Relaxed point defects in Mg3BN3 (P63/mmc)

Each is one defect in a periodic cell, named by the atoms that it adds and removes. Nearby atoms may have rearranged, and its site needn't be the most stable one. Unless it was free, the lattice is the bulk crystal's, which may come from another functional.

One interstitial H atom (B18HMg54N54, charge +1), loosely relaxed in r2SCAN+rVV10:
127
Lattice="10.5806 0 0 5.2903 9.1631 0 0 0 15.982" pbc="T T T"
B 12.321 3.042 0.037
B 5.278 3.054 0.01
B 3.52 6.098 0.011
B 8.806 3.077 0.057
B 5.303 9.142 0.054
N 3.557 0.004 1.339
N 7.076 0.013 1.331
N 7.054 6.109 1.325
N 10.599 6.133 1.337
N 12.296 3.026 1.385
N 5.267 3.052 1.353
N 8.802 3.083 1.405
N 14.094 6.09 1.355
N 5.307 9.136 1.402
Mg 10.545 2.014 1.883
Mg 8.834 5.169 1.942
Mg 7.127 8.121 1.943
Mg 3.514 2.029 1.964
Mg 7.02 2.029 1.95
Mg 5.294 5.093 1.96
Mg 12.329 5.083 1.964
Mg 14.085 8.121 1.95
Mg 10.614 8.164 1.959
Mg 8.698 3.218 3.922
Mg 5.372 8.977 3.928
Mg 3.568 0.002 4.007
Mg 7.067 0.008 4.025
N 3.49 2.034 4.003
N 7.072 2.048 3.996
N 10.448 1.96 3.998
Mg 5.271 3.049 4.003
Mg 12.325 3.044 4.015
N 5.287 5.089 4
N 12.324 5.061 4.003
N 8.835 5.171 3.994
Mg 7.045 6.104 4.023
Mg 10.603 6.144 4.01
Mg 14.093 6.094 4.002
N 7.132 8.121 3.994
N 10.615 8.165 4.001
N 14.125 8.155 3.996
H 9.553 1.442 4.054
Mg 3.522 2.028 6.043
Mg 7.056 2.057 6.042
Mg 5.289 5.091 6.04
Mg 8.837 5.124 6.045
Mg 12.336 5.091 6.043
Mg 7.094 8.145 6.046
Mg 14.125 8.136 6.043
Mg 10.608 8.162 6.045
Mg 10.539 2.013 6.117
N 7.084 0.018 6.634
N 12.303 3.03 6.607
N 5.279 3.053 6.639
N 7.058 6.111 6.636
N 10.594 6.127 6.649
N 14.1 6.1 6.641
N 3.549 0.002 6.651
N 8.816 3.077 6.655
N 5.309 9.15 6.652
B 3.543 0.002 7.995
B 7.074 0.012 7.977
B 12.326 3.044 7.955
B 5.285 3.054 7.983
B 8.813 3.073 8
B 7.056 6.11 7.979
B 10.59 6.122 7.992
B 14.104 6.105 7.985
B 5.304 9.15 7.997
N 3.533 0.002 9.333
N 7.061 0.005 9.316
N 1.766 3.056 9.292
N 5.291 3.056 9.322
N 8.819 3.062 9.338
N 3.528 6.109 9.323
N 7.056 6.111 9.318
N 10.585 6.115 9.33
N 5.297 9.161 9.335
Mg 1.775 1.022 9.953
Mg 5.3 1.018 9.956
Mg 8.815 1.016 9.955
Mg 3.526 4.071 9.95
Mg 7.044 4.083 9.956
Mg 10.591 4.083 9.954
Mg 5.295 7.115 9.955
Mg 8.816 7.126 9.958
Mg 12.347 7.136 9.956
Mg 0.004 0 11.965
Mg 3.533 0.003 11.99
Mg 7.061 0.004 12.009
N 1.764 1.019 11.992
N 5.296 1.021 11.988
N 8.826 1.023 11.993
Mg 1.762 3.053 11.993
Mg 5.289 3.056 11.989
Mg 8.82 3.059 11.961
N 3.521 4.069 11.99
N 7.054 4.071 11.99
N 10.583 4.073 11.992
Mg 3.528 6.108 11.987
Mg 7.057 6.11 12.012
Mg 10.585 6.114 11.992
N 5.29 7.128 11.99
N 8.818 7.128 11.988
N 12.349 7.13 11.988
Mg 1.762 1.014 14.031
Mg 5.293 1.023 14.02
Mg 8.835 1.03 14.03
Mg 3.525 4.072 14.028
Mg 7.057 4.064 14.025
Mg 10.575 4.072 14.03
Mg 5.284 7.133 14.024
Mg 8.822 7.131 14.017
Mg 12.351 7.128 14.02
N 3.533 0.003 14.641
N 7.063 0.006 14.632
N 7.055 6.11 14.627
N 10.585 6.113 14.638
N 1.765 3.056 14.682
N 5.291 3.056 14.653
N 8.819 3.06 14.702
N 3.528 6.109 14.655
N 5.296 9.162 14.699
B 3.547 0.004 15.978
B 7.069 0.009 15.97
B 7.053 6.108 15.964
B 10.594 6.125 15.976

One interstitial H atom (B18HMg54N54, charge -1), loosely relaxed in r2SCAN+rVV10:
127
Lattice="10.5806 0 0 5.2903 9.1631 0 0 0 15.982" pbc="T T T"
H 2.019 0.763 0.031
B 5.299 3.063 0.005
B 8.816 3.057 0.012
B 3.527 6.105 0.003
B 7.052 6.107 0.01
B 10.594 6.093 0.008
B 12.364 9.159 0.011
N 5.298 3.065 1.345
N 12.341 3.083 1.339
N 3.527 6.105 1.342
N 10.592 6.09 1.348
N 8.864 9.145 1.318
N 15.828 9.151 1.335
N 7.075 0 1.351
N 8.817 3.057 1.352
N 7.049 6.107 1.351
Mg 3.526 2.001 1.926
Mg 7.053 2.032 1.949
Mg 10.593 2.027 1.941
Mg 8.822 5.099 1.949
Mg 7.079 8.184 1.923
Mg 10.559 8.162 1.9
Mg 5.286 5.095 1.957
Mg 12.353 5.089 1.96
Mg 14.11 8.137 1.958
Mg 8.821 9.162 3.887
N 3.531 2.04 3.976
N 7.057 2.036 3.985
N 10.585 2.035 3.981
Mg 1.77 3.054 3.965
Mg 5.288 3.053 3.965
Mg 8.821 3.054 3.961
N 5.294 5.092 3.993
N 8.82 5.093 3.984
N 12.347 5.092 3.997
Mg 3.527 6.107 4.002
Mg 7.054 6.118 3.955
Mg 10.585 6.116 3.957
N 7.052 8.148 3.975
N 10.585 8.144 3.969
N 14.106 8.142 3.998
Mg 5.289 9.157 3.97
Mg 12.34 9.157 3.955
Mg 3.531 2.022 6.005
Mg 7.056 2.033 6.02
Mg 10.585 2.036 6.016
Mg 5.303 5.089 6.028
Mg 8.819 5.095 6.019
Mg 12.337 5.089 6.03
Mg 7.069 8.152 6.004
Mg 10.573 8.152 6.002
Mg 14.104 8.151 6.03
N 0.005 0 6.643
N 1.767 3.048 6.648
N 8.82 9.162 6.642
N 7.049 0.001 6.66
N 5.293 3.049 6.651
N 8.82 3.054 6.657
N 3.529 6.106 6.656
N 7.059 6.113 6.656
N 10.577 6.113 6.657
B 0.008 0.001 7.984
B 3.525 0.003 7.981
B 7.045 0.001 8.001
B 1.768 3.046 7.989
B 5.29 3.048 7.992
B 8.818 3.057 7.999
B 3.531 6.107 7.998
B 7.061 6.118 7.998
B 10.576 6.118 7.998
N 0.006 0.002 9.324
N 3.522 0.007 9.319
N 7.047 0.001 9.342
N 1.767 3.051 9.329
N 5.29 3.052 9.333
N 8.816 3.059 9.34
N 3.532 6.108 9.339
N 7.059 6.119 9.338
N 10.579 6.118 9.339
Mg 1.775 1.009 9.994
Mg 5.263 1.009 9.986
Mg 8.823 1.01 9.962
Mg 3.526 4.06 9.971
Mg 7.043 4.082 9.968
Mg 10.592 4.075 9.963
Mg 5.298 7.138 9.972
Mg 12.342 7.128 9.966
Mg 8.816 7.159 9.987
Mg 7.05 0.004 12.008
N 1.751 1.022 12.026
N 5.294 1.018 12.014
N 8.811 1.022 11.993
Mg 5.294 3.046 12.034
Mg 8.818 3.057 11.979
N 3.528 4.069 12.003
N 7.053 4.076 12.002
N 10.578 4.075 11.995
Mg 3.53 6.107 12
Mg 7.064 6.116 12.031
Mg 10.577 6.112 12.014
N 5.291 7.126 12.003
N 8.821 7.127 12.015
N 12.346 7.125 12
Mg 10.579 0.006 12.061
Mg 1.76 3.05 12.054
Mg 3.522 0.007 12.161
Mg 8.801 1.026 14.03
Mg 3.527 4.073 14.039
Mg 7.06 4.075 14.035
Mg 10.572 4.076 14.031
Mg 5.284 7.123 14.039
Mg 12.345 7.128 14.036
Mg 1.781 1 14.099
Mg 5.287 0.983 14.075
Mg 8.847 7.155 14.073
N 5.301 3.062 14.647
N 12.335 3.105 14.635
N 3.529 6.105 14.646
N 8.877 9.139 14.6
N 15.806 9.145 14.627
N 8.815 3.059 14.655
N 7.055 6.107 14.652
N 10.598 6.093 14.651
N 12.366 9.156 14.654
B 3.163 0.186 15.947
B 10.564 0 15.971
B 12.339 3.073 15.977
